Relaxed crystal structures

InGa7N8 (Cm), relaxed in r2SCAN:
{"group": "Cm", "cell": {"a": 10.522, "b": 6.462, "c": 7.679, "beta": 133.15}, "sites": [["In", "2a", 0, 0, 0], ["Ga", "2a", 0.0865, 0, 0.6668], ["Ga", "2a", 0.5011, 0, 0.0054], ["Ga", "2a", 0.5781, 0, 0.6663], ["Ga", "4b", 0.2498, 0.2524, 0.5025], ["Ga", "4b", 0.3362, 0.2496, 0.1728], ["N", "2a", 0.2015, 0, 0.0008], ["N", "2a", 0.2747, 0, 0.6686], ["N", "2a", 0.6899, 0, 0.0038], ["N", "2a", 0.7547, 0, 0.6493], ["N", "4b", 0.0246, 0.2634, 0.1805], ["N", "4b", 0.4376, 0.2521, 0.5036]]}

In2Ga3As3S3 (Pmm2), relaxed in r2SCAN:
{"group": "Pmm2", "cell": {"a": 3.996, "b": 12.155, "c": 5.639}, "sites": [["In", "2g", 0, 0.3401, 0], ["Ga", "1a", 0, 0, 0.0321], ["Ga", "2h", 0.5, 0.1644, 0.5265], ["As", "1c", 0.5, 0, 0.7804], ["As", "2g", 0, 0.1653, 0.2769], ["S", "1b", 0, 0.5, 0.2477], ["S", "2h", 0.5, 0.3308, 0.7241]]}

In2Ga3As3S3 (P31m), relaxed in r2SCAN:
{"group": "P31m", "cell": {"a": 6.901, "c": 6.569}, "sites": [["In", "2b", "1/3", "2/3", 0], ["As", "2b", "1/3", "2/3", 0.3976], ["As", "1a", 0, 0, 0.3463], ["Ga", "3c", 0.3155, 0, 0.5043], ["S", "3c", 0.3227, 0, 0.864]]}
